Relaxed structures from a DFT study of the Al vacancy at the threading edge (a-type) dislocation in AlN (P63mc)

They can include metastable forms and reference structures, such as a clean host or a free molecule. Learned potentials proposed many of the starting structures, and made any amorphous part.

The defect in the dipole's cell (Al339N340, charge +1), relaxed in r2SCAN:
679
Lattice="26.4386 0 -0.0002 1.6211 26.9622 -0.0001 0 0 9.9566" pbc="T T T"
Al 22.297 16.211 0.003
Al 25.132 16.236 0.004
N 9.01 9.059 1.817
N 18.876 0.219 1.898
N 22.143 0.158 1.897
N 25.418 0.207 1.898
N 2.309 0.367 1.896
N 15.566 0.388 1.897
N 5.646 0.549 1.896
N 8.952 0.646 1.898
N 12.248 0.571 1.897
N 20.539 2.833 1.893
N 23.772 2.82 1.893
N 0.595 2.893 1.894
N 17.29 2.929 1.895
N 3.91 3.054 1.896
N 13.99 3.101 1.896
N 7.276 3.271 1.898
N 10.634 3.303 1.899
N 18.99 5.541 1.891
N 22.171 5.48 1.889
N 25.358 5.499 1.89
N 2.138 5.604 1.894
N 15.783 5.674 1.896
N 5.427 5.814 1.901
N 12.497 5.892 1.904
N 8.993 6.243 1.927
N 20.665 8.202 1.883
N 23.729 8.168 1.882
N 26.787 8.238 1.882
N 17.63 8.327 1.883
N 3.354 8.415 1.878
N 14.651 8.516 1.877
N 6.24 8.705 1.855
N 11.79 8.792 1.851
N 22.216 10.88 1.877
N 25.205 10.899 1.876
N 19.248 11.004 1.878
N 1.718 11.069 1.876
N 16.314 11.204 1.878
N 4.619 11.335 1.871
N 13.41 11.426 1.868
N 7.509 11.608 1.855
N 10.506 11.639 1.853
N 23.709 13.552 1.872
N 20.778 13.663 1.873
N 26.633 13.71 1.872
N 17.874 13.898 1.88
N 3.086 13.992 1.878
N 14.952 14.097 1.875
N 6.011 14.222 1.869
N 9.009 14.315 1.866
N 12.012 14.269 1.868
N 22.291 16.259 1.853
N 25.129 16.289 1.855
N 1.534 16.646 1.884
N 19.448 16.581 1.884
N 16.512 16.775 1.878
N 4.481 16.86 1.876
N 13.542 16.924 1.875
N 7.487 16.976 1.873
N 10.523 16.996 1.873
N 21.267 19.233 1.869
N 26.178 19.265 1.868
N 18.227 19.426 1.874
N 2.793 19.476 1.874
N 5.876 19.607 1.879
N 15.174 19.564 1.88
N 8.982 19.667 1.88
N 12.088 19.65 1.88
N 23.745 21.659 1.922
N 20.279 21.937 1.904
N 27.222 21.961 1.903
N 16.979 22.136 1.893
N 4.1 22.161 1.893
N 7.343 22.279 1.889
N 10.553 22.314 1.888
N 13.755 22.264 1.889
N 22.102 24.457 1.905
N 25.408 24.459 1.905
N 2.326 24.65 1.898
N 18.764 24.646 1.898
N 5.653 24.83 1.894
N 15.459 24.83 1.894
N 8.935 24.938 1.893
N 12.192 24.939 1.893
Al 18.897 2.031 2.472
Al 22.152 1.969 2.473
Al 25.413 2.017 2.473
Al 2.281 2.166 2.473
Al 15.607 2.191 2.473
Al 5.623 2.354 2.473
Al 12.282 2.383 2.472
Al 8.959 2.464 2.473
Al 20.566 4.633 2.475
Al 23.767 4.618 2.475
Al 0.549 4.689 2.475
Al 17.357 4.729 2.475
Al 3.819 4.844 2.478
Al 14.098 4.896 2.476
Al 7.162 5.058 2.502
Al 10.732 5.105 2.491
Al 19.106 7.337 2.479
Al 22.188 7.273 2.478
Al 25.282 7.291 2.479
Al 1.918 7.395 2.481
Al 16.063 7.469 2.48
Al 4.927 7.584 2.482
Al 13.087 7.658 2.48
Al 7.775 7.897 2.482
Al 10.287 7.957 2.49
Al 20.697 9.989 2.48
Al 23.717 9.951 2.48
Al 26.732 10.025 2.48
Al 17.716 10.124 2.478
Al 3.257 10.21 2.476
Al 14.78 10.317 2.474
Al 6.158 10.487 2.47
Al 11.885 10.564 2.47
Al 9.017 10.759 2.467
Al 22.214 12.647 2.483
Al 25.214 12.666 2.482
Al 19.257 12.789 2.479
Al 1.724 12.854 2.477
Al 16.344 13.005 2.475
Al 4.624 13.125 2.473
Al 13.428 13.213 2.472
Al 7.534 13.361 2.473
Al 10.501 13.39 2.473
Al 23.718 15.285 2.495
Al 20.772 15.424 2.488
Al 26.659 15.472 2.487
Al 17.904 15.698 2.478
Al 3.086 15.786 2.478
Al 14.977 15.891 2.474
Al 6.019 15.997 2.475
Al 12.014 16.044 2.473
Al 9.011 16.086 2.473
Al 22.407 17.97 2.48
Al 25.029 18.007 2.477
Al 1.385 18.44 2.467
Al 19.624 18.378 2.465
Al 4.384 18.645 2.47
Al 16.642 18.57 2.469
Al 13.603 18.71 2.47
Al 7.448 18.758 2.47
Al 10.531 18.778 2.47
Al 21.869 20.968 2.474
Al 25.623 21.004 2.472
Al 2.519 21.249 2.467
Al 18.545 21.202 2.466
Al 5.76 21.39 2.469
Al 12.138 21.438 2.469
Al 15.323 21.35 2.468
Al 8.958 21.453 2.47
Al 23.752 23.562 2.451
Al 20.382 23.743 2.467
Al 27.135 23.764 2.468
Al 17.064 23.931 2.469
Al 4.034 23.952 2.47
Al 7.318 24.071 2.47
Al 10.563 24.108 2.47
Al 13.799 24.058 2.47
Al 22.122 26.291 2.47
Al 25.404 26.293 2.47
Al 2.297 26.453 2.472
Al 18.806 26.452 2.471
Al 5.633 26.628 2.471
Al 15.492 26.633 2.471
Al 8.937 26.741 2.47
Al 12.207 26.744 2.47
N 7.741 7.818 4.339
N 10.316 7.856 4.34
N 9.021 10.729 4.326
N 10.497 13.37 4.349
N 22.299 17.968 4.325
N 25.125 18.018 4.326
N 22.152 1.99 4.384
N 25.416 2.043 4.383
N 18.896 2.052 4.384
N 2.284 2.196 4.384
N 15.606 2.216 4.385
N 5.629 2.385 4.388
N 12.279 2.407 4.389
N 8.96 2.488 4.389
N 20.569 4.646 4.379
N 23.767 4.634 4.378
N 0.546 4.709 4.38
N 17.362 4.743 4.38
N 3.816 4.868 4.384
N 14.105 4.914 4.385
N 7.189 5.099 4.39
N 10.726 5.131 4.392
N 19.113 7.335 4.371
N 22.189 7.277 4.371
N 25.277 7.296 4.371
N 1.905 7.392 4.368
N 16.081 7.457 4.368
N 4.898 7.562 4.361
N 13.123 7.628 4.361
N 20.696 9.984 4.368
N 23.718 9.951 4.368
N 26.736 10.019 4.366
N 17.713 10.108 4.367
N 3.263 10.193 4.364
N 14.779 10.295 4.364
N 6.164 10.461 4.353
N 11.884 10.533 4.35
N 22.214 12.646 4.366
N 25.219 12.666 4.365
N 1.739 12.837 4.364
N 19.246 12.771 4.365
N 16.333 12.982 4.366
N 4.639 13.104 4.362
N 13.417 13.191 4.36
N 7.545 13.341 4.35
N 23.721 15.301 4.365
N 20.763 15.407 4.364
N 26.669 15.46 4.364
N 17.892 15.671 4.367
N 3.1 15.763 4.366
N 14.967 15.871 4.366
N 6.029 15.982 4.361
N 12.007 16.031 4.361
N 9.013 16.075 4.359
N 1.438 18.42 4.355
N 19.565 18.35 4.352
N 4.401 18.637 4.367
N 16.624 18.556 4.368
N 13.597 18.704 4.369
N 7.452 18.756 4.368
N 10.53 18.776 4.368
N 21.914 20.913 4.425
N 25.596 20.973 4.419
N 18.565 21.199 4.393
N 2.506 21.256 4.391
N 5.754 21.403 4.381
N 12.141 21.447 4.377
N 15.332 21.357 4.382
N 8.957 21.464 4.377
N 23.757 23.603 4.381
N 20.391 23.761 4.387
N 27.132 23.791 4.386
N 4.032 23.978 4.384
N 17.068 23.95 4.384
N 7.319 24.093 4.381
N 10.563 24.126 4.38
N 13.8 24.077 4.382
N 22.119 26.316 4.388
N 25.41 26.322 4.387
N 2.3 26.484 4.385
N 18.805 26.477 4.386
N 5.636 26.659 4.385
N 15.49 26.658 4.385
N 8.939 26.766 4.384
N 12.206 26.766 4.384
Al 5.42 5.823 4.939
Al 12.514 5.897 4.934
Al 9.006 6.299 4.86
Al 9.015 8.998 4.938
Al 22.144 0.19 4.962
Al 25.427 0.246 4.961
Al 18.869 0.253 4.961
Al 2.317 0.404 4.96
Al 15.561 0.418 4.96
Al 5.652 0.58 4.959
Al 12.245 0.596 4.958
Al 8.953 0.669 4.957
Al 23.775 2.843 4.961
Al 0.599 2.921 4.959
Al 20.538 2.854 4.961
Al 17.288 2.953 4.959
Al 3.913 3.083 4.957
Al 13.99 3.125 4.956
Al 7.279 3.303 4.95
Al 10.634 3.326 4.95
Al 18.994 5.549 4.959
Al 22.172 5.49 4.961
Al 25.355 5.511 4.96
Al 2.132 5.616 4.955
Al 15.793 5.681 4.953
Al 20.665 8.196 4.965
Al 23.729 8.165 4.965
Al 26.787 8.232 4.965
Al 17.632 8.314 4.963
Al 3.352 8.4 4.963
Al 14.657 8.495 4.962
Al 6.247 8.671 4.952
Al 11.786 8.75 4.952
Al 22.213 10.867 4.97
Al 25.212 10.886 4.97
Al 1.734 11.047 4.966
Al 19.236 10.982 4.967
Al 16.302 11.177 4.963
Al 4.639 11.307 4.96
Al 13.398 11.398 4.96
Al 7.527 11.576 4.957
Al 10.499 11.608 4.957
Al 23.712 13.538 4.977
Al 20.759 13.633 4.974
Al 26.657 13.681 4.973
Al 17.852 13.866 4.965
Al 3.114 13.961 4.964
Al 14.935 14.071 4.963
Al 6.033 14.198 4.962
Al 12 14.248 4.962
Al 9.013 14.297 4.96
Al 22.265 16.235 4.99
Al 25.157 16.272 4.987
Al 19.412 16.55 4.966
Al 1.572 16.619 4.967
Al 4.503 16.843 4.966
Al 16.493 16.753 4.966
Al 13.531 16.909 4.965
Al 7.497 16.967 4.963
Al 10.521 16.987 4.963
Al 23.695 18.814 5.044
Al 21.09 19.199 4.989
Al 26.337 19.25 4.989
Al 18.18 19.413 4.974
Al 2.838 19.472 4.974
Al 5.89 19.61 4.966
Al 15.158 19.561 4.967
Al 8.985 19.67 4.964
Al 12.084 19.652 4.964
Al 23.77 21.818 5.017
Al 20.266 21.979 4.983
Al 27.244 22.012 4.981
Al 4.108 22.19 4.967
Al 16.975 22.158 4.968
Al 7.346 22.299 4.963
Al 10.553 22.329 4.962
Al 13.753 22.28 4.963
Al 22.098 24.506 4.964
Al 25.42 24.515 4.964
Al 2.336 24.691 4.964
Al 18.758 24.679 4.964
Al 5.66 24.861 4.962
Al 15.454 24.856 4.962
Al 8.939 24.962 4.961
Al 12.19 24.961 4.961
N 6.241 8.704 6.833
N 11.79 8.791 6.83
N 9.01 9.058 6.796
N 4.621 11.333 6.849
N 13.409 11.425 6.847
N 7.51 11.607 6.833
N 10.506 11.638 6.832
N 23.709 13.571 6.849
N 6.014 14.219 6.847
N 9.009 14.314 6.844
N 12.011 14.268 6.846
N 23.698 19.019 6.793
N 18.873 0.226 6.876
N 22.143 0.165 6.876
N 25.422 0.216 6.876
N 2.31 0.369 6.874
N 15.566 0.39 6.874
N 5.646 0.55 6.875
N 8.952 0.647 6.876
N 12.248 0.572 6.875
N 20.538 2.836 6.871
N 23.773 2.822 6.871
N 0.596 2.896 6.873
N 17.289 2.931 6.873
N 3.911 3.055 6.874
N 13.99 3.101 6.874
N 7.276 3.272 6.876
N 10.634 3.303 6.877
N 18.99 5.542 6.869
N 22.171 5.481 6.868
N 25.358 5.5 6.869
N 2.138 5.605 6.872
N 15.782 5.675 6.874
N 5.427 5.814 6.879
N 12.497 5.892 6.882
N 8.993 6.243 6.905
N 20.666 8.204 6.861
N 23.729 8.171 6.861
N 26.787 8.24 6.86
N 17.63 8.327 6.861
N 3.354 8.416 6.856
N 14.65 8.515 6.856
N 22.217 10.886 6.855
N 25.204 10.905 6.855
N 19.247 11.004 6.857
N 1.719 11.07 6.855
N 16.313 11.201 6.856
N 20.774 13.665 6.855
N 26.636 13.714 6.854
N 17.868 13.892 6.858
N 3.091 13.987 6.855
N 14.949 14.095 6.853
N 22.274 16.293 6.855
N 25.144 16.328 6.853
N 1.56 16.641 6.858
N 19.42 16.573 6.859
N 16.499 16.772 6.857
N 4.492 16.858 6.854
N 13.537 16.923 6.853
N 7.492 16.976 6.852
N 10.523 16.996 6.852
N 21.059 19.225 6.867
N 26.364 19.269 6.868
N 18.164 19.423 6.865
N 2.849 19.476 6.863
N 5.894 19.608 6.86
N 15.152 19.566 6.86
N 8.986 19.668 6.859
N 12.083 19.652 6.859
N 23.764 21.794 6.908
N 20.278 21.947 6.878
N 27.233 21.978 6.878
N 16.976 22.139 6.872
N 4.105 22.165 6.871
N 7.345 22.281 6.867
N 10.553 22.315 6.866
N 13.753 22.266 6.868
N 22.101 24.479 6.884
N 25.414 24.485 6.885
N 18.765 24.649 6.876
N 2.329 24.656 6.876
N 5.654 24.832 6.873
N 15.459 24.831 6.873
N 8.936 24.939 6.871
N 12.192 24.94 6.872
Al 6.159 10.486 7.448
Al 11.885 10.563 7.448
Al 9.017 10.758 7.446
Al 22.348 18.051 7.427
Al 25.076 18.091 7.425
Al 21.896 20.919 7.416
Al 25.616 20.979 7.427
Al 2.521 21.248 7.444
Al 18.547 21.196 7.441
Al 5.762 21.391 7.448
Al 12.137 21.439 7.448
Al 15.321 21.351 7.447
Al 8.959 21.454 7.448
Al 20.387 23.744 7.449
Al 17.065 23.931 7.449
Al 4.034 23.954 7.45
Al 7.318 24.072 7.449
Al 10.563 24.109 7.449
Al 13.799 24.059 7.449
Al 5.633 26.63 7.45
Al 15.492 26.634 7.449
Al 8.937 26.742 7.449
Al 12.207 26.745 7.449
Al 18.896 2.035 7.452
Al 22.152 1.973 7.452
Al 25.414 2.021 7.452
Al 2.282 2.167 7.452
Al 15.607 2.192 7.451
Al 5.623 2.355 7.452
Al 12.282 2.383 7.451
Al 8.959 2.464 7.451
Al 20.566 4.635 7.453
Al 23.767 4.62 7.453
Al 0.549 4.691 7.454
Al 17.357 4.731 7.453
Al 3.819 4.845 7.456
Al 14.098 4.897 7.455
Al 7.162 5.058 7.481
Al 10.732 5.105 7.47
Al 19.106 7.338 7.457
Al 22.188 7.275 7.457
Al 25.282 7.293 7.457
Al 1.917 7.396 7.459
Al 16.063 7.469 7.458
Al 4.926 7.583 7.46
Al 13.087 7.657 7.458
Al 7.775 7.896 7.461
Al 10.287 7.957 7.469
Al 20.698 9.992 7.458
Al 23.717 9.955 7.458
Al 26.731 10.028 7.457
Al 17.716 10.124 7.457
Al 3.257 10.21 7.455
Al 14.779 10.316 7.453
Al 22.217 12.656 7.458
Al 25.211 12.676 7.458
Al 19.255 12.79 7.457
Al 1.725 12.855 7.455
Al 16.341 13.002 7.453
Al 4.627 13.122 7.451
Al 13.426 13.211 7.45
Al 7.536 13.359 7.451
Al 10.501 13.389 7.451
Al 23.719 15.319 7.458
Al 20.766 15.434 7.456
Al 26.662 15.485 7.453
Al 17.891 15.69 7.455
Al 3.097 15.779 7.454
Al 14.969 15.888 7.452
Al 6.025 15.995 7.453
Al 12.011 16.043 7.452
Al 9.013 16.084 7.452
Al 1.452 18.429 7.47
Al 19.549 18.364 7.472
Al 4.412 18.642 7.455
Al 16.61 18.566 7.455
Al 13.592 18.709 7.451
Al 7.457 18.757 7.451
Al 10.53 18.777 7.45
Al 23.757 23.606 7.471
Al 27.134 23.771 7.451
Al 22.119 26.302 7.452
Al 25.409 26.305 7.452
Al 2.298 26.457 7.451
Al 18.806 26.454 7.45
N 19.113 7.335 9.349
N 22.188 7.277 9.35
N 25.278 7.295 9.349
N 1.905 7.391 9.346
N 16.081 7.458 9.347
N 4.897 7.563 9.339
N 13.123 7.629 9.339
N 7.741 7.818 9.317
N 10.316 7.856 9.318
N 23.718 9.95 9.346
N 20.694 9.982 9.345
N 26.737 10.018 9.344
N 17.714 10.11 9.345
N 3.263 10.195 9.343
N 14.779 10.296 9.343
N 6.164 10.462 9.332
N 11.884 10.533 9.329
N 9.021 10.73 9.304
N 22.212 12.641 9.342
N 25.222 12.659 9.341
N 1.737 12.842 9.343
N 19.25 12.777 9.344
N 16.337 12.985 9.345
N 4.637 13.106 9.341
N 13.419 13.192 9.339
N 7.544 13.342 9.329
N 10.497 13.371 9.328
N 23.722 15.269 9.33
N 20.782 15.425 9.336
N 26.657 15.473 9.336
N 17.91 15.679 9.349
N 3.086 15.769 9.347
N 14.975 15.873 9.345
N 6.023 15.984 9.34
N 12.01 16.032 9.34
N 9.012 16.076 9.338
N 7.442 18.756 9.349
N 10.531 18.776 9.348
N 22.153 1.988 9.363
N 25.415 2.04 9.363
N 18.896 2.05 9.363
N 2.284 2.196 9.363
N 15.606 2.216 9.363
N 5.629 2.384 9.367
N 12.279 2.407 9.367
N 8.96 2.488 9.367
N 20.568 4.645 9.357
N 23.767 4.633 9.357
N 0.546 4.708 9.358
N 17.362 4.743 9.359
N 3.816 4.868 9.362
N 14.105 4.914 9.363
N 7.189 5.099 9.368
N 10.726 5.131 9.37
N 22.547 18.001 9.358
N 24.904 18.027 9.357
N 1.329 18.417 9.366
N 19.691 18.353 9.368
N 4.367 18.636 9.354
N 16.664 18.555 9.356
N 13.61 18.704 9.351
N 21.873 20.973 9.356
N 25.619 21.008 9.362
N 18.567 21.201 9.365
N 2.501 21.254 9.365
N 5.75 21.4 9.359
N 12.142 21.446 9.356
N 15.335 21.355 9.359
N 8.956 21.463 9.355
N 23.754 23.572 9.399
N 20.384 23.769 9.368
N 27.135 23.793 9.369
N 17.068 23.949 9.364
N 4.031 23.976 9.364
N 7.318 24.092 9.36
N 10.563 24.125 9.359
N 13.801 24.075 9.361
N 22.121 26.31 9.37
N 25.407 26.314 9.37
N 2.301 26.484 9.365
N 18.803 26.478 9.365
N 5.636 26.658 9.364
N 15.49 26.657 9.364
N 8.939 26.765 9.363
N 12.206 26.766 9.363
Al 9.006 6.299 9.839
Al 18.87 0.249 9.939
Al 22.144 0.185 9.94
Al 25.425 0.241 9.939
Al 2.316 0.403 9.939
Al 15.561 0.418 9.938
Al 5.651 0.579 9.937
Al 12.246 0.596 9.936
Al 8.953 0.668 9.936
Al 23.774 2.841 9.939
Al 0.598 2.92 9.938
Al 20.538 2.853 9.939
Al 17.288 2.951 9.937
Al 3.913 3.083 9.935
Al 13.99 3.125 9.934
Al 7.279 3.303 9.929
Al 10.634 3.326 9.928
Al 18.994 5.548 9.937
Al 22.171 5.489 9.939
Al 25.355 5.51 9.938
Al 2.132 5.615 9.933
Al 15.794 5.681 9.931
Al 5.42 5.823 9.917
Al 12.514 5.897 9.913
Al 20.664 8.195 9.943
Al 23.729 8.164 9.943
Al 26.787 8.231 9.943
Al 17.632 8.315 9.941
Al 3.352 8.4 9.941
Al 14.658 8.496 9.94
Al 6.246 8.672 9.931
Al 11.786 8.75 9.93
Al 9.015 8.999 9.916
Al 22.212 10.863 9.948
Al 25.213 10.882 9.947
Al 1.734 11.049 9.944
Al 19.238 10.985 9.945
Al 16.303 11.179 9.942
Al 4.638 11.309 9.939
Al 13.399 11.399 9.939
Al 7.527 11.576 9.936
Al 10.499 11.608 9.936
Al 20.765 13.638 9.948
Al 26.653 13.683 9.947
Al 17.856 13.871 9.945
Al 3.112 13.964 9.944
Al 14.937 14.072 9.942
Al 6.032 14.198 9.941
Al 12.001 14.248 9.94
Al 9.013 14.298 9.938
Al 4.493 16.841 9.947
Al 16.505 16.753 9.947
Al 13.536 16.909 9.944
Al 7.493 16.966 9.943
Al 10.522 16.987 9.942
N 23.721 18.572 9.911
Al 21.276 19.253 9.947
Al 26.177 19.285 9.948
Al 18.247 19.412 9.943
Al 2.781 19.468 9.944
Al 5.872 19.608 9.945
Al 15.18 19.559 9.945
Al 8.982 19.669 9.943
Al 12.089 19.651 9.943
Al 23.746 21.682 9.927
Al 20.278 21.973 9.928
Al 27.227 22.001 9.934
Al 4.101 22.183 9.942
Al 16.981 22.152 9.941
Al 7.344 22.296 9.941
Al 10.553 22.328 9.94
Al 13.756 22.277 9.941
Al 22.101 24.49 9.941
Al 25.412 24.495 9.941
Al 2.334 24.688 9.941
Al 18.758 24.679 9.94
Al 5.658 24.859 9.94
Al 15.455 24.855 9.94
Al 8.938 24.96 9.939
Al 12.191 24.959 9.939
Al 23.712 13.519 9.954
Al 1.552 16.62 9.954
Al 19.437 16.555 9.954
